Trigonal Ge2P2Te from first principles

The formula and the starting structure were drawn at random, so another structure may well be more stable.

The geometry is from PBE+D3(BJ) (GPAW, 450 eV cutoff) under symmetry constraints.

Computing times, on virtual CPUs of a shared server
Method | k-points | One run
PBE+D3(BJ) (GPAW) | 13×13×4 | 78 s on 2 CPUs
r2SCAN+D3(BJ) (GPAW) | 13×13×4 | 4.1 min on 2 CPUs
One run is the wall time to compute the 5-atom cell from scratch, at fixed geometry with those k-points, plus any analysis of its bands, orbitals and charges, which differs between methods.

The density of states is a broadened average over interpolated bands, and can be 20% or more from the value at the Fermi level itself. The formation energy's elemental references include orthorhombic P.

The crystal is trigonal, P-3m1 (No. 164), with a = 3.604 Å, c = 10.044 Å. Its sites are P 2d (2/3, 1/3, 0.1127); Ge 2c (0, 0, 0.2217); Te 1b (0, 0, 1/2).

Formation energy (eV/atom): PBE+D3(BJ) gives 0.097
Volume per atom (Å³): PBE+D3(BJ) gives 22.60
Density of states at E_F (states/eV per atom): PBE+D3(BJ) gives 0.43

It has no band gap in PBE+D3(BJ), and the states at the Fermi level are mainly Te p and P p.

In PBE+D3(BJ) it is unstable against its elements.